Relaxed surfaces of ZrSiSb (P4/nmm)

Miller indices refer to the conventional cell with roughly a = 3.8 Å, c = 8.7 Å. A slab's termination, or an adsorbate's site, needn't be the most stable one. Unless it was free, the lattice is the bulk crystal's, which may come from another functional.

A (111) slab (10 Sb, 10 Si and 10 Zr atoms), relaxed in r2SCAN:
30
Lattice="5.3019 0 0 2.6509 9.0941 0 0 0 27.6791" pbc="T T F"
Sb 6.63 4.937 7.51
Si 6.631 7.395 8.274
Zr 3.979 6.031 8.372
Zr 3.979 0.784 9.479
Sb 1.329 2.021 9.499
Sb 3.98 3.873 10.169
Si 2.722 7.557 10.281
Si 5.236 7.557 10.281
Zr 6.63 5.144 10.595
Zr 1.327 0.164 11.977
Sb 3.978 1.298 12.314
Si 2.634 6.77 12.612
Si 5.322 6.771 12.612
Sb 1.327 3.151 12.783
Zr 3.977 4.354 13.157
Zr 6.627 8.425 14.522
Sb 1.324 0.534 14.896
Si 2.668 6.009 15.067
Si 5.282 6.008 15.068
Sb 3.975 2.387 15.365
Zr 1.324 3.521 15.703
Zr 3.974 7.635 17.084
Si 2.58 5.222 17.398
Si 5.368 5.222 17.398
Sb 6.624 8.906 17.51
Sb 1.322 1.664 18.18
Zr 3.973 2.901 18.2
Zr 6.625 6.748 19.307
Si 3.973 5.384 19.405
Sb 3.973 7.842 20.169

A (101) slab (10 Sb, 10 Si and 10 Zr atoms), relaxed in r2SCAN:
30
Lattice="3.749 0 0 0 9.4726 0 0 0 31.2386" pbc="T T F"
Sb 0 2.651 7.453
Si 0 7.966 8.159
Zr 1.875 0.531 8.668
Zr 0 5.386 8.807
Si 1.875 7.304 9.631
Sb 1.875 3.395 9.82
Sb 0 0.869 10.893
Si 0 6.521 11.394
Zr 0 3.841 12.158
Zr 1.875 8.485 12.187
Si 1.875 5.771 13.053
Sb 1.875 1.93 13.377
Sb 0 8.884 14.398
Si 0 5.02 14.758
Zr 0 2.338 15.615
Zr 1.875 6.963 15.624
Si 1.875 4.281 16.481
Sb 1.875 0.417 16.84
Sb 0 7.371 17.862
Si 0 3.53 18.186
Zr 0 0.816 19.052
Zr 1.875 5.46 19.081
Si 1.875 2.78 19.845
Sb 1.875 8.432 20.346
Sb 0 5.906 21.419
Si 0 1.997 21.608
Zr 1.875 3.915 22.432
Zr 0 8.769 22.571
Si 1.875 1.335 23.08
Sb 1.875 6.65 23.785

A (113) slab (12 Sb, 12 Si and 12 Zr atoms), relaxed in r2SCAN:
36
Lattice="5.3019 0 0 2.6509 11.7866 0 0 0 27.4247" pbc="T T F"
Sb 1.326 4.109 7.555
Zr 3.977 3.866 8.598
Sb 6.628 9.721 8.974
Si 2.672 6.247 9.093
Si 5.282 6.247 9.093
Sb 3.976 1.096 9.324
Zr 3.978 8.759 9.359
Zr 1.326 2.25 10.273
Si 2.671 4.601 10.953
Si 5.282 4.601 10.953
Sb 3.977 11.209 11.213
Zr 6.628 7.08 11.296
Sb 3.977 7.99 12.061
Zr 3.977 0.382 12.19
Si 2.626 2.822 12.79
Si 5.327 2.822 12.789
Zr 3.977 5.276 13.332
Sb 6.627 9.44 13.314
Sb 6.628 6.244 14.111
Zr 3.976 10.408 14.092
Si 2.676 1.076 14.635
Si 5.276 1.076 14.635
Zr 1.325 3.516 15.235
Sb 3.976 7.694 15.364
Zr 6.627 8.604 16.129
Sb 3.976 4.475 16.212
Si 2.67 11.083 16.472
Si 5.282 11.083 16.472
Zr 3.976 1.647 17.151
Sb 1.326 2.802 18.1
Zr 3.975 6.925 18.065
Si 2.671 9.437 18.332
Si 5.281 9.437 18.332
Sb 6.627 5.963 18.451
Zr 1.325 0.032 18.827
Sb 6.627 11.575 19.869

A (216) slab (20 Sb, 20 Si and 20 Zr atoms), relaxed in r2SCAN:
60
Lattice="8.383 0 0 -3.3532 13.2993 0 0 0 27.2835" pbc="T T F"
Sb 3.678 9.253 7.771
Zr 0.885 9.122 8.198
Sb 0.014 11.749 8.445
Si 0.112 6.592 8.613
Zr -2.453 10.32 9.238
Si 2.383 7.171 9.325
Zr 1.567 4.473 9.522
Sb 4.964 12.963 9.581
Si 5.075 7.779 9.849
Sb 7.6 2.761 9.91
Zr 2.546 11.438 10.107
Si -0.797 8.286 10.212
Sb 4.288 4.07 10.365
Zr 6.748 5.632 10.617
Sb 4.981 0.939 10.699
Si 1.67 8.931 10.852
Zr -0.871 12.742 11.148
Si 4.213 9.531 11.357
Sb 1.613 2.24 11.659
Zr 3.387 6.818 11.763
Si -1.67 10.171 11.877
Sb 0.835 5.417 12.098
Zr 7.501 0.733 12.229
Si 0.848 10.822 12.351
Sb 6.689 3.504 12.899
Zr -0.008 8.159 12.931
Si 3.352 11.416 12.882
Zr 4.181 2.029 13.241
Sb 5.875 6.678 13.243
Si -2.504 12.043 13.393
Si -0.011 12.686 13.89
Sb 3.346 4.752 14.04
Zr 5.04 9.401 14.042
Si 5.869 0.014 14.401
Zr 0.846 3.271 14.352
Sb 2.533 7.926 14.385
Si -0.009 0.608 14.933
Zr 1.72 10.698 15.055
Sb 0.003 6.013 15.186
Si 2.508 1.26 15.406
Zr 5.834 4.612 15.52
Sb -0.775 9.191 15.624
Si 5.008 1.899 15.926
Zr -1.644 11.988 16.136
Si 7.551 2.5 16.431
Sb 4.24 10.491 16.584
Zr 2.473 5.798 16.667
Sb 4.933 7.361 16.918
Si 1.635 3.144 17.071
Zr 3.322 13.292 17.176
Si 4.146 3.652 17.434
Sb 1.621 8.669 17.373
Sb 0.904 11.767 17.702
Zr -0.728 6.958 17.761
Zr 3.291 1.111 18.045
Si 6.839 4.259 17.959
Si 0.726 4.839 18.67
Sb -2.528 12.981 18.838
Zr -0.047 2.308 19.085
Sb 5.544 2.177 19.512

A (216) slab (30 Sb, 30 Si and 30 Zr atoms), relaxed in r2SCAN:
90
Lattice="8.383 0 0 -3.3532 13.2993 0 0 0 32.7669" pbc="T T F"
Sb 3.678 9.234 7.716
Zr 0.883 9.112 8.152
Sb 0.012 11.743 8.431
Si 0.141 6.566 8.575
Zr -2.459 10.319 9.186
Si 2.39 7.16 9.286
Zr 1.585 4.459 9.537
Sb 4.959 12.96 9.613
Si 5.077 7.765 9.806
Sb 7.652 2.744 9.938
Zr 2.53 11.453 10.077
Si -0.798 8.274 10.156
Sb 4.301 4.018 10.451
Zr 6.778 5.606 10.592
Sb 4.962 0.936 10.788
Si 1.675 8.929 10.804
Zr -0.881 12.758 11.14
Si 4.199 9.539 11.294
Sb 1.623 2.255 11.735
Zr 3.391 6.807 11.727
Si -1.68 10.173 11.821
Sb 0.841 5.376 12.131
Zr 7.492 0.753 12.261
Si 0.833 10.827 12.31
Zr -0.009 8.139 12.845
Si 3.327 11.429 12.857
Sb 6.703 3.513 12.957
Sb 5.886 6.657 13.186
Zr 4.188 2.029 13.348
Si -2.525 12.072 13.381
Zr 5.025 9.398 13.922
Si -0.03 12.708 13.918
Sb 3.375 4.76 14.05
Sb 2.517 7.905 14.325
Si 5.855 0.027 14.465
Zr 0.849 3.291 14.465
Si -0.017 0.659 14.998
Zr 1.664 10.675 14.975
Sb 0.005 6.022 15.202
Sb -0.847 9.209 15.419
Si 2.518 1.293 15.552
Zr 5.871 4.56 15.6
Si 5.013 1.924 16.104
Zr -1.696 11.957 16.08
Sb 5.045 7.293 16.279
Sb 4.177 10.478 16.488
Si 7.562 2.548 16.663
Zr 2.534 5.814 16.687
Si 1.674 3.179 17.215
Zr 3.351 13.212 17.167
Sb 1.685 8.562 17.348
Sb 0.833 11.749 17.564
Si 4.208 3.813 17.769
Zr -0.826 7.097 17.791
Zr 3.342 1.181 18.302
Si 6.72 4.445 18.302
Sb -1.679 9.866 18.441
Sb -2.537 13.011 18.717
Si 0.868 5.064 18.848
Zr 4.196 8.373 18.845
Zr 0.003 2.443 19.419
Si 3.363 5.699 19.386
Sb 3.335 11.114 19.58
Sb 5.871 0.959 19.81
Si 5.894 6.342 19.91
Zr 0.848 9.632 19.921
Zr 5.083 3.719 20.506
Si 0.005 6.944 20.457
Sb -0.003 12.396 20.636
Si 2.519 7.599 20.945
Sb 2.568 2.217 21.032
Zr -2.552 10.964 21.04
Si 5.022 8.232 21.472
Zr 1.72 5.014 21.627
Sb -0.771 3.536 21.979
Si -0.837 8.842 21.963
Zr 2.444 12.165 22.175
Sb -0.11 0.454 22.316
Si 1.637 9.498 22.611
Zr 6.691 6.319 22.69
Sb 4.923 1.728 22.828
Si 4.144 10.006 22.961
Zr 2.606 0.013 23.23
Sb 4.262 4.812 23.154
Si -1.552 10.611 23.48
Zr 3.297 7.452 23.581
Si 0.698 11.206 24.192
Sb 0.826 6.029 24.336
Zr -0.045 8.66 24.615
Sb 5.543 8.537 25.051

A (115) slab (16 Sb, 16 Si and 16 Zr atoms), relaxed in r2SCAN with the first 24 atoms held:
48
Lattice="5.3019 0 0 2.6509 15.8545 0 0 0 29.425" pbc="T T F"
Sb 6.627 11.001 11.864
Zr 1.325 4.827 12.119
Si 2.651 0.341 12.531
Si 5.302 0.341 12.531
Zr 3.976 11.709 12.942
Sb 3.976 5.535 13.198
Sb 3.976 8.785 13.318
Zr 3.976 2.611 13.574
Si 2.651 13.979 13.985
Si 5.302 13.979 13.985
Zr 6.627 9.492 14.397
Sb 1.325 3.318 14.652
Sb 1.325 6.568 14.773
Zr 1.325 0.394 15.028
Si 2.651 11.763 15.44
Si 5.302 11.763 15.44
Zr 3.976 7.276 15.851
Sb 3.976 1.102 16.107
Sb 3.976 4.352 16.227
Zr 6.627 14.033 16.483
Si 2.651 9.546 16.894
Si 5.302 9.546 16.894
Zr 1.325 5.06 17.306
Sb 3.976 14.74 17.561
Sb 1.325 2.993 7.749
Zr 3.976 2.475 8.687
Sb 6.627 15.524 8.826
Si 2.684 4.619 9.799
Si 5.269 4.619 9.799
Zr 1.325 0.397 9.955
Sb 3.976 13.386 10.56
Sb 6.627 8.176 10.722
Zr 3.976 7.016 10.792
Si 2.662 2.532 11.146
Si 5.29 2.532 11.146
Zr 6.627 13.954 11.38
Zr 3.976 11.787 18.045
Si 2.662 7.355 18.279
Si 5.29 7.355 18.279
Zr 3.976 2.871 18.633
Sb 1.325 1.711 18.703
Sb 6.627 12.355 18.865
Zr 6.627 9.49 19.47
Si 2.684 5.268 19.626
Si 5.269 5.268 19.626
Sb 3.976 10.218 20.599
Zr 3.976 7.412 20.738
Sb 1.325 6.894 21.676

A (115) slab (24 Sb, 24 Si and 24 Zr atoms), relaxed in r2SCAN with the first 24 atoms held:
72
Lattice="5.3019 0 0 2.6509 15.8545 0 0 0 35.2432" pbc="T T F"
Sb 1.325 6.568 14.773
Zr 1.325 0.394 15.028
Si 2.651 11.763 15.44
Si 5.302 11.763 15.44
Zr 3.976 7.276 15.851
Sb 3.976 1.102 16.107
Sb 3.976 4.352 16.227
Zr 6.627 14.033 16.483
Si 2.651 9.546 16.894
Si 5.302 9.546 16.894
Zr 1.325 5.06 17.306
Sb 3.976 14.74 17.561
Sb 1.325 2.136 17.682
Zr 3.976 11.816 17.938
Si 2.651 7.33 18.349
Si 5.302 7.33 18.349
Zr 3.976 2.844 18.76
Sb 6.627 12.524 19.016
Sb 6.627 15.774 19.136
Zr 6.627 9.6 19.392
Si 2.651 5.114 19.803
Si 5.302 5.114 19.803
Zr 1.325 0.627 20.215
Sb 3.976 10.308 20.47
Sb 1.325 2.986 7.798
Zr 3.976 2.472 8.743
Sb 6.627 15.528 8.859
Si 2.68 4.619 9.845
Si 5.273 4.619 9.845
Zr 1.325 0.416 9.988
Sb 3.976 13.391 10.544
Sb 6.627 8.115 10.686
Zr 3.976 6.989 10.773
Si 2.656 2.549 11.206
Si 5.297 2.549 11.206
Zr 6.627 13.936 11.387
Sb 6.627 10.914 11.84
Zr 1.325 4.903 12.159
Si 2.651 0.323 12.556
Si 5.302 0.323 12.556
Zr 3.976 11.717 12.894
Sb 3.976 5.549 13.208
Sb 3.976 8.762 13.238
Zr 3.976 2.609 13.634
Si 2.644 13.969 13.977
Si 5.309 13.969 13.977
Zr 6.627 9.483 14.359
Sb 1.325 3.324 14.661
Sb 3.976 13.552 20.582
Zr 3.976 7.393 20.884
Si 2.658 2.907 21.266
Si 5.295 2.907 21.266
Zr 6.627 14.268 21.609
Sb 6.627 8.115 22.005
Sb 6.627 11.328 22.035
Zr 1.325 5.16 22.35
Si 2.651 0.699 22.687
Si 5.302 0.699 22.687
Zr 3.976 11.974 23.084
Sb 3.976 5.962 23.403
Zr 3.976 2.94 23.856
Si 2.646 14.328 24.037
Si 5.307 14.328 24.037
Zr 6.627 9.887 24.47
Sb 3.976 8.762 24.557
Sb 1.325 3.485 24.699
Zr 1.325 0.606 25.255
Si 2.622 12.257 25.398
Si 5.331 12.257 25.398
Sb 3.976 1.348 26.384
Zr 6.627 14.404 26.5
Sb 3.976 13.89 27.445

A (215) slab (18 Sb, 18 Si and 18 Zr atoms), relaxed in r2SCAN:
54
Lattice="8.383 0 0 0 12.081 0 0 0 26.3691" pbc="T T F"
Sb 7.013 7.617 7.654
Zr 4.23 7.423 8.082
Si 3.456 4.878 8.259
Sb 3.325 10.038 8.513
Zr 4.912 2.688 8.98
Si 5.735 5.393 9.013
Sb 2.565 0.947 9.214
Zr 0.88 8.526 9.212
Si 0.046 5.949 9.596
Sb 8.297 11.175 9.736
Sb 7.622 2.259 9.791
Si 2.55 6.43 10.003
Zr 5.884 9.523 10.135
Zr 1.711 3.749 10.171
Si 4.994 6.988 10.689
Sb 4.977 0.231 10.876
Si 7.566 7.565 11.254
Zr 2.465 10.802 11.337
Zr 6.734 4.824 11.418
Sb 4.185 3.398 11.622
Si 1.666 8.15 11.826
Sb 1.655 1.41 12.239
Si 4.204 8.748 12.348
Zr 7.535 11.991 12.444
Zr 3.341 6.064 12.712
Sb 0.836 4.569 12.873
Si 6.694 9.304 12.889
Sb 6.709 2.546 13.497
Si 0.851 9.892 13.48
Zr 4.204 1.051 13.657
Zr 0.009 7.205 13.926
Si 3.34 10.448 14.022
Sb 5.889 5.705 14.131
Si 5.879 11.046 14.543
Sb 3.36 3.717 14.747
Zr 0.811 2.292 14.951
Zr 5.08 8.394 15.032
Si 8.361 11.631 15.115
Sb 2.567 6.884 15.493
Si 2.551 0.127 15.68
Zr 5.834 3.366 16.198
Zr 1.661 9.673 16.234
Si 4.995 0.685 16.366
Sb 8.306 4.856 16.578
Sb 7.631 8.021 16.633
Si 7.499 1.166 16.773
Sb 4.98 6.169 17.155
Zr 6.665 10.67 17.157
Si 1.81 1.722 17.356
Zr 2.632 4.427 17.389
Sb 4.219 9.158 17.856
Si 4.089 2.237 18.11
Zr 3.315 11.773 18.287
Sb 0.531 11.579 18.715

A (112) slab (10 Sb, 10 Si and 10 Zr atoms), relaxed in r2SCAN:
30
Lattice="5.3019 0 0 0 10.1875 0 0 0 25.3378" pbc="T T F"
Sb 1.325 4.902 7.309
Zr 3.976 9.808 8.233
Zr 3.976 4.976 8.323
Sb 1.325 0.666 8.414
Si 2.681 7.337 8.439
Si 5.272 7.337 8.439
Sb 3.976 2.43 9.599
Zr 1.325 3.616 10.302
Zr 1.325 8.571 10.441
Si 2.688 6.047 10.553
Si 5.265 6.047 10.553
Sb 3.976 9.558 11.055
Sb 1.325 1.115 11.927
Zr 3.976 2.173 12.557
Si 0.047 4.669 12.669
Si 2.604 4.669 12.669
Zr 3.976 7.165 12.781
Sb 1.325 8.223 13.411
Sb 3.976 9.968 14.283
Si 2.688 3.291 14.785
Si 5.265 3.291 14.785
Zr 1.325 0.767 14.897
Zr 1.325 5.722 15.036
Sb 3.976 6.908 15.739
Si 2.681 2.001 16.898
Si 5.272 2.001 16.898
Sb 1.325 8.672 16.924
Zr 3.976 4.362 17.015
Zr 3.976 9.718 17.104
Sb 1.325 4.436 18.029
